Relaxed crystal structures

OsGe (P213), relaxed in r2SCAN:
{"group": "P2_13", "cell": {"a": 4.905}, "sites": [["Os", "4a", 0.1288, 0.1288, 0.1288], ["Ge", "4a", 0.4156, 0.4156, 0.4156]]}

SrPd (Fm-3m), no spin, relaxed in r2SCAN:
{"group": "Fm-3m", "cell": {"a": 6.161}, "sites": [["Sr", "4a", 0, 0, 0], ["Pd", "4b", 0.5, 0.5, 0.5]]}

OsSi (P213), relaxed in r2SCANh:
{"group": "P2_13", "cell": {"a": 4.742}, "sites": [["Os", "4a", 0.1261, 0.1261, 0.1261], ["Si", "4a", 0.4143, 0.4143, 0.4143]]}

TcAs (P213), relaxed in r2SCAN:
{"group": "P2_13", "cell": {"a": 4.969}, "sites": [["Tc", "4a", 0.1395, 0.1395, 0.1395], ["As", "4a", 0.423, 0.423, 0.423]]}

MoTe (P213), relaxed in r2SCANh:
{"group": "P2_13", "cell": {"a": 5.422}, "sites": [["Mo", "4a", 0.1421, 0.1421, 0.1421], ["Te", "4a", 0.427, 0.427, 0.427]]}

ReAs (P213), relaxed in r2SCAN:
{"group": "P2_13", "cell": {"a": 5.015}, "sites": [["Re", "4a", 0.1446, 0.1446, 0.1446], ["As", "4a", 0.4253, 0.4253, 0.4253]]}
